Relaxed point defects in BeCO3 (P4122)

Each is one defect in a periodic cell, named by the atoms that it adds and removes. Nearby atoms may have rearranged, and its site needn't be the most stable one. Unless it was free, the lattice is the bulk crystal's, which may come from another functional.

One interstitial Cl atom (Be20C20ClO60, charge -1), loosely relaxed in r2SCAN:
101
Lattice="-4.2967 -8.5933 0 -8.5933 4.2967 0 -4.2967 0 -10.9531" pbc="T T T"
O -8.65 -8.214 -10.877
C -8.71 -6.882 -10.888
Cl -14.701 -2.391 -10.308
O -12.124 -2.003 -9.999
O -12.609 -6.335 -9.869
O -8.54 -1.992 -9.872
O -12.924 2.224 -9.859
O -8.715 -6.249 -9.788
Be -12.374 -0.485 -9.666
Be -12.422 -4.753 -9.629
Be -8.253 -4.687 -9.567
Be -8.202 -0.458 -9.586
Be -12.509 3.729 -9.555
O -6.726 -4.185 -9.301
O -6.634 -0.308 -9.284
O -10.891 0.068 -9.347
O -10.888 -4.562 -9.246
O -10.939 3.617 -9.191
O -13.309 -4.352 -8.251
O -13.328 -0.048 -8.281
C -14.629 -4.452 -8.214
C -10.335 -4.283 -8.154
O -9.014 -4.254 -8.157
C -6.056 -4.236 -8.235
O -9 0.029 -8.209
C -6.042 -0.021 -8.205
O -4.72 -0.034 -8.21
C -10.325 0.095 -8.225
O -15.203 -4.025 -7.163
O -6.589 -4.177 -7.076
O -10.934 -4.035 -7.064
O -10.924 0.178 -7.11
O -6.61 0.271 -7.111
Be -12.51 -3.843 -6.881
Be -12.5 0.404 -6.9
Be -8.172 0.46 -6.852
Be -3.868 0.454 -6.88
Be -8.133 -3.86 -6.824
O -8.422 -6.586 -6.588
O -12.758 -2.293 -6.597
O -8.288 -2.284 -6.562
O -4.135 -2.316 -6.626
O -8.432 2.016 -6.584
C -8.612 -6.01 -5.479
O -12.918 -4.672 -5.48
O -8.612 -4.686 -5.466
C -12.913 -1.71 -5.487
C -8.568 -1.701 -5.474
C -4.281 -1.726 -5.515
O -12.902 -0.389 -5.49
O -8.593 -0.378 -5.487
O -4.27 -0.401 -5.51
C -8.61 2.601 -5.476
O -8.803 -6.608 -4.379
O -13.073 -2.287 -4.37
O -8.823 -2.285 -4.382
O -4.437 -2.299 -4.399
O -8.781 2.015 -4.368
Be -13.303 -3.842 -4.086
Be -9.039 -3.849 -4.094
Be -4.714 -3.848 -4.113
Be -9.027 0.45 -4.117
Be -4.714 0.418 -4.13
O -6.287 -4.008 -3.869
O -10.591 0.244 -3.871
O -6.273 0.169 -3.896
O -6.276 -8.352 -3.833
O -10.598 -4.064 -3.82
O -8.188 -4.334 -2.774
C -6.869 -4.319 -2.784
O -3.886 -4.319 -2.754
C -11.151 -0.036 -2.766
O -8.174 0.006 -2.786
C -6.855 0.015 -2.778
O -3.888 -0.012 -2.756
O -12.486 -4.295 -2.711
C -11.159 -4.312 -2.709
C -2.566 0.003 -2.736
O -6.28 -4.631 -1.715
O -10.556 -0.324 -1.696
O -6.275 -0.128 -1.667
O -10.564 -4.569 -1.629
O -1.994 -0.219 -1.632
Be -4.729 -4.786 -1.391
Be -8.969 -0.558 -1.423
Be -4.737 -0.433 -1.385
Be -8.974 -4.737 -1.344
Be -9.021 3.853 -1.334
O -8.524 -2.036 -1.215
O -8.773 -6.324 -1.123
O -4.498 -6.333 -1.076
O -4.548 -2.003 -1.147
O -8.808 2.275 -1.139
O -8.63 0.342 -0.054
O -8.424 -3.96 -0.043
O -4.373 -3.901 -0.024
C -8.51 -2.576 -0.015
C -4.392 -2.58 -0.03
O -4.271 0.367 -0.02
C -8.694 1.657 -0.034
C -4.256 1.693 -0.02

One interstitial Cl atom (Be20C20ClO60, charge +1), loosely relaxed in r2SCAN:
101
Lattice="-4.2967 -8.5933 0 -8.5933 4.2967 0 -4.2967 0 -10.9531" pbc="T T T"
O -8.533 -8.212 -10.888
C -8.559 -6.926 -10.948
O -12.599 -6.345 -9.886
O -8.114 -6.238 -9.86
O -12.764 -2.054 -9.86
O -8.531 -1.975 -9.903
O -12.868 2.21 -9.862
Cl -14.87 -2.182 -9.76
Be -12.426 -4.814 -9.564
Be -8.145 -4.395 -9.555
Be -12.486 -0.4 -9.588
Be -8.186 -0.443 -9.603
Be -12.466 3.681 -9.495
O -10.879 -4.517 -9.31
O -6.676 -3.876 -9.273
O -10.929 -0.265 -9.333
O -6.61 -0.278 -9.328
O -10.899 3.624 -9.195
C -14.61 -4.51 -8.166
O -13.292 -4.383 -8.216
C -10.32 -4.29 -8.195
O -8.994 -4.269 -8.195
C -6.046 -4.073 -8.184
O -13.33 0.04 -8.236
C -10.338 -0.018 -8.234
O -9.017 0.001 -8.245
C -6.037 -0.027 -8.226
O -4.704 -0.02 -8.218
O -15.19 -4.13 -7.112
O -10.903 -4.081 -7.1
O -6.599 -4.131 -7.053
O -10.914 0.21 -7.134
O -6.614 0.222 -7.133
Be -8.183 0.443 -6.861
Be -12.477 -3.871 -6.842
Be -8.159 -3.852 -6.805
Be -12.465 0.427 -6.843
Be -3.864 0.416 -6.835
O -8.377 -6.606 -6.591
O -12.707 -2.307 -6.602
O -8.363 -2.29 -6.581
O -4.116 -2.311 -6.581
O -8.408 2 -6.583
C -8.602 -6.023 -5.488
O -12.9 -4.692 -5.475
O -8.625 -4.698 -5.488
C -12.893 -1.727 -5.49
C -8.615 -1.711 -5.483
C -4.298 -1.731 -5.469
O -12.882 -0.405 -5.482
O -8.627 -0.39 -5.495
O -4.301 -0.408 -5.474
C -8.613 2.578 -5.475
O -8.809 -6.602 -4.385
O -13.084 -2.31 -4.382
O -8.854 -2.298 -4.387
O -4.479 -2.312 -4.361
O -8.827 1.999 -4.371
Be -13.327 -3.863 -4.105
Be -9.06 -3.867 -4.13
Be -4.723 -3.874 -4.11
Be -9.055 0.439 -4.127
Be -4.735 0.433 -4.12
O -6.3 -4.075 -3.872
O -6.303 0.205 -3.88
O -10.616 -4.104 -3.835
O -10.613 0.218 -3.826
O -1.995 0.214 -3.831
O -8.208 -4.323 -2.78
C -6.887 -4.307 -2.781
O -8.207 -0.007 -2.779
C -6.882 0.018 -2.775
O -3.907 -4.372 -2.724
O -12.501 -4.277 -2.701
C -11.176 -4.287 -2.719
C -11.175 -0.108 -2.745
O -3.904 0.012 -2.745
C -2.583 0.009 -2.733
O -6.323 -4.528 -1.666
O -10.578 -0.465 -1.679
O -6.313 -0.154 -1.657
O -10.576 -4.468 -1.614
O -2.008 -0.198 -1.618
Be -9.017 -4.786 -1.421
Be -4.783 -4.725 -1.383
Be -8.988 -0.502 -1.439
Be -4.762 -0.414 -1.409
Be -9.056 3.817 -1.384
O -8.499 -2.039 -1.162
O -4.561 -1.991 -1.185
O -8.828 -6.326 -1.124
O -8.845 2.257 -1.136
O -4.662 -6.311 -0.99
C -8.456 -2.661 -0.086
C -4.383 -2.54 -0.069
O -8.5 -3.957 -0.034
O -4.345 -3.873 -0.041
O -8.652 0.331 -0.044
O -4.307 0.367 -0.028
C -8.694 1.655 -0.035
C -4.281 1.684 -0.03

One interstitial Cl atom (Be20C20ClO60, charge +3), loosely relaxed in r2SCAN:
101
Lattice="-4.2967 -8.5933 0 -8.5933 4.2967 0 -4.2967 0 -10.9531" pbc="T T T"
O -12.828 -3.97 -10.917
C -12.812 -2.638 -10.909
O -8.496 -3.8 -10.84
C -8.415 -2.487 -10.802
C -9.696 -6.23 -10.665
O -8.744 -6.16 -9.951
O -12.391 -2.072 -9.879
O -8.452 2.266 -9.875
O -8.105 -1.87 -9.781
O -12.849 2.166 -9.843
Be -12.338 -0.493 -9.574
Be -8.072 -0.256 -9.575
Be -12.431 -4.815 -9.525
Be -8.088 -4.62 -9.482
O -6.514 0.1 -9.388
Be -12.394 3.591 -9.425
O -6.557 -4.786 -9.276
O -10.846 -4.669 -9.254
O -10.812 -0.14 -9.33
O -15.15 -4.774 -9.245
C -14.563 -4.421 -8.162
C -5.941 -4.428 -8.204
O -13.248 -4.343 -8.198
C -10.27 -4.319 -8.164
O -8.946 -4.252 -8.187
O -13.223 -0.107 -8.231
C -10.241 0.038 -8.21
O -8.918 0.041 -8.204
O -4.622 0.005 -8.243
C -5.953 0.073 -8.244
O -15.145 -4.138 -7.087
O -10.855 -4.051 -7.09
O -6.519 -4.095 -7.138
O -6.534 0.127 -7.133
O -10.833 0.211 -7.109
Be -12.396 0.426 -6.864
Be -12.429 -3.873 -6.836
Be -8.064 -3.851 -6.821
Be -8.09 0.4 -6.812
Be -3.817 0.411 -6.831
O -8.318 -6.614 -6.613
O -12.672 -2.32 -6.587
O -4.057 -2.304 -6.615
O -8.277 -2.308 -6.545
O -8.256 1.969 -6.534
C -8.562 -6.043 -5.513
O -12.893 -4.712 -5.486
O -8.538 -4.715 -5.507
C -12.865 -1.728 -5.491
C -8.601 -1.746 -5.465
C -4.328 -1.722 -5.525
O -12.849 -0.411 -5.494
O -8.589 -0.428 -5.452
O -4.32 -0.401 -5.503
C -8.559 2.548 -5.457
O -8.836 -6.612 -4.419
O -8.93 -2.36 -4.393
O -13.078 -2.316 -4.378
O -4.602 -2.303 -4.432
O -8.823 1.983 -4.354
Be -13.459 -3.847 -4.252
Be -8.963 -3.925 -4.177
Be -4.743 -3.86 -4.198
Be -9.044 0.404 -4.108
Be -4.799 0.427 -4.149
O -10.573 -4.376 -3.896
O -6.301 -4.157 -3.897
O -2.073 0.23 -3.874
O -10.617 0.203 -3.845
O -6.352 0.228 -3.829
C -11.275 -4.318 -2.907
O -12.54 -4.348 -2.8
C -6.861 -4.104 -2.779
C -2.643 -0.051 -2.786
O -3.954 -0.022 -2.756
O -8.179 -4.298 -2.737
O -3.934 -4.151 -2.744
O -8.242 -0.111 -2.738
C -6.919 -0.09 -2.747
C -11.194 0.037 -2.744
O -10.588 -4.197 -1.681
O -6.288 -3.872 -1.664
O -6.332 -0.394 -1.661
O -2.042 -0.368 -1.703
O -10.645 -0.238 -1.634
Be -4.76 -3.611 -1.509
Be -9.145 3.604 -1.494
Be -9.081 -0.517 -1.378
Be -4.778 -0.442 -1.397
Be -8.832 -4.746 -1.33
O -9.014 -6.275 -1.109
O -8.805 2.14 -1.137
O -9.001 -2.086 -0.998
O -4.424 -2.012 -1.025
Cl -11.442 -3.231 -0.576
O -6.178 -6.391 -0.544
O -12.594 -4.17 -0.132
O -8.6 0.27 -0.001
O -4.344 0.403 -0.049
C -8.649 1.575 -0.004
C -4.422 1.714 -0.022

One interstitial Cl atom (Be20C20ClO60, atomic moments summing to 0.8 μB), loosely relaxed in r2SCAN:
101
Lattice="-4.2967 -8.5933 0 -8.5933 4.2967 0 -4.2967 0 -10.9531" pbc="T T T"
O -8.667 -8.202 -10.894
C -8.802 -6.878 -10.919
O -12.074 -1.985 -10.057
O -12.585 -6.314 -9.881
Cl -14.869 -2.374 -9.904
O -8.465 -1.994 -9.864
O -12.905 2.234 -9.86
O -8.927 -6.24 -9.83
Be -12.333 -0.434 -9.688
Be -12.415 -4.754 -9.599
Be -8.365 -4.733 -9.571
Be -8.173 -0.439 -9.588
Be -12.521 3.754 -9.562
O -10.871 0.095 -9.356
O -15.213 -4.916 -9.252
O -10.906 -4.456 -9.252
O -6.723 -4.456 -9.337
O -6.614 -0.27 -9.288
C -6.039 -4.297 -8.255
O -13.321 -0.082 -8.31
C -14.619 -4.503 -8.204
O -13.301 -4.386 -8.236
O -9.023 -4.243 -8.157
O -8.986 0.034 -8.208
C -6.023 -0.003 -8.204
O -4.699 -0.021 -8.207
C -10.307 0.099 -8.227
C -10.346 -4.245 -8.145
O -15.194 -4.174 -7.13
O -6.578 -4.052 -7.143
O -10.915 0.156 -7.117
O -6.591 0.269 -7.106
O -10.933 -4.039 -7.046
Be -12.514 -3.866 -6.853
Be -12.484 0.403 -6.893
Be -3.85 0.419 -6.861
Be -8.143 -3.831 -6.832
Be -8.153 0.459 -6.839
O -8.322 -6.598 -6.6
O -12.79 -2.312 -6.614
O -8.328 -2.273 -6.564
O -4.124 -2.326 -6.625
O -8.416 2.012 -6.567
C -8.56 -6.02 -5.498
O -12.915 -4.679 -5.468
O -8.575 -4.693 -5.489
C -12.917 -1.725 -5.5
C -8.588 -1.699 -5.467
C -4.295 -1.74 -5.513
O -12.909 -0.403 -5.509
O -8.593 -0.378 -5.476
O -4.29 -0.415 -5.503
C -8.612 2.595 -5.461
O -8.783 -6.607 -4.401
O -13.052 -2.294 -4.378
O -8.838 -2.293 -4.378
O -4.471 -2.314 -4.401
O -8.804 2.012 -4.356
Be -9.039 -3.866 -4.119
Be -4.718 -3.867 -4.124
Be -13.308 -3.846 -4.088
Be -4.719 0.425 -4.132
Be -9.036 0.45 -4.115
O -6.288 -4.067 -3.872
O -10.597 0.229 -3.858
O -6.281 0.205 -3.88
O -6.282 -8.34 -3.836
O -10.591 -4.109 -3.831
O -8.191 -4.32 -2.771
C -6.87 -4.319 -2.777
O -3.891 -4.322 -2.751
C -11.16 -0.053 -2.76
O -8.183 0.007 -2.778
C -6.86 0.014 -2.771
O -3.893 -0.007 -2.758
O -12.483 -4.289 -2.715
C -11.159 -4.29 -2.714
C -2.571 0.007 -2.742
O -6.291 -4.569 -1.681
O -10.568 -0.355 -1.684
O -6.286 -0.175 -1.66
O -10.567 -4.474 -1.61
O -1.995 -0.221 -1.638
Be -4.734 -4.768 -1.395
Be -9 -4.73 -1.376
Be -8.985 -0.507 -1.436
Be -4.732 -0.432 -1.39
Be -9.026 3.857 -1.354
O -8.574 -2.032 -1.205
O -8.812 -6.301 -1.116
O -4.492 -6.324 -1.106
O -4.534 -2 -1.131
O -8.799 2.279 -1.141
C -8.251 -2.587 -0.115
O -8.632 0.349 -0.057
O -8.434 -3.903 -0.038
O -4.357 -3.902 -0.018
C -4.353 -2.577 -0.02
O -4.27 0.386 -0.024
C -8.684 1.674 -0.036
C -4.26 1.708 -0.023

One interstitial Cl atom (Be20C20ClO60, charge +2, atomic moments summing to 0.9 μB), loosely relaxed in r2SCAN:
101
Lattice="-4.2967 -8.5933 0 -8.5933 4.2967 0 -4.2967 0 -10.9531" pbc="T T T"
O -8.562 -8.213 -10.903
O -12.64 -6.347 -9.879
O -8.143 -6.26 -9.864
O -12.889 -2.048 -9.87
O -8.419 -2.008 -9.896
Cl -14.853 -2.163 -9.787
O -12.794 2.219 -9.841
Be -12.422 -4.827 -9.569
Be -8.214 -4.511 -9.574
Be -12.458 -0.389 -9.584
Be -8.156 -0.449 -9.601
Be -12.492 3.73 -9.512
O -15.195 -4.768 -9.258
O -10.882 -4.528 -9.31
O -6.67 -4.069 -9.294
O -10.916 -0.346 -9.32
O -6.591 -0.251 -9.32
C -14.595 -4.466 -8.163
O -13.285 -4.363 -8.221
C -10.327 -4.294 -8.194
O -8.998 -4.287 -8.197
C -6.02 -4.098 -8.172
C -10.318 -0.06 -8.229
O -13.321 0.02 -8.225
O -9.002 -0.021 -8.244
C -6.026 -0.006 -8.213
O -4.692 -0.001 -8.205
O -15.188 -4.213 -7.086
O -10.903 -4.066 -7.102
O -6.606 -3.977 -7.073
O -10.901 0.19 -7.138
O -6.608 0.235 -7.122
Be -8.181 0.45 -6.852
Be -12.469 -3.866 -6.824
Be -8.208 -3.817 -6.807
Be -12.433 0.433 -6.812
Be -3.863 0.407 -6.814
O -8.292 -6.601 -6.589
O -12.739 -2.306 -6.605
O -8.44 -2.274 -6.589
O -4.091 -2.312 -6.573
O -8.417 2.007 -6.586
C -8.564 -6.022 -5.491
O -12.899 -4.684 -5.474
O -8.605 -4.696 -5.499
C -12.907 -1.727 -5.487
C -8.647 -1.696 -5.479
C -4.29 -1.733 -5.461
O -12.894 -0.403 -5.48
O -8.632 -0.377 -5.485
O -4.307 -0.411 -5.468
C -8.617 2.586 -5.478
O -8.795 -6.599 -4.395
O -13.088 -2.307 -4.38
O -8.867 -2.292 -4.385
O -4.472 -2.311 -4.353
O -8.834 2.01 -4.375
Be -13.333 -3.863 -4.102
Be -9.067 -3.866 -4.14
Be -4.723 -3.868 -4.101
Be -4.735 0.44 -4.116
Be -9.058 0.455 -4.122
O -6.3 -4.073 -3.874
O -6.302 0.229 -3.876
O -10.618 -4.119 -3.844
O -10.615 0.225 -3.811
O -2.002 0.219 -3.834
O -8.217 -4.328 -2.793
C -6.896 -4.303 -2.787
O -8.206 0.015 -2.776
C -6.88 0.03 -2.774
O -3.906 -4.368 -2.715
O -12.503 -4.28 -2.705
C -11.179 -4.294 -2.729
C -11.175 -0.1 -2.731
O -3.907 0.002 -2.745
C -2.588 -0.003 -2.738
O -6.334 -4.512 -1.669
O -10.572 -0.451 -1.662
O -6.314 -0.164 -1.659
O -10.577 -4.472 -1.622
O -2.012 -0.229 -1.626
Be -9.024 -4.814 -1.452
Be -4.798 -4.722 -1.393
Be -8.981 -0.469 -1.446
Be -4.763 -0.423 -1.407
Be -9.061 3.809 -1.4
O -8.488 -2.025 -1.173
O -4.58 -2.002 -1.152
O -8.83 -6.343 -1.126
O -8.823 2.259 -1.114
O -4.682 -6.311 -1.007
C -8.48 -2.67 -0.121
C -4.35 -2.567 -0.056
C -4.293 -6.93 -0.014
O -8.507 -3.953 -0.048
O -4.345 -3.899 -0.038
O -8.631 0.339 -0.024
O -4.308 0.356 -0.02
C -8.651 1.666 -0.017
C -4.296 1.672 -0.027
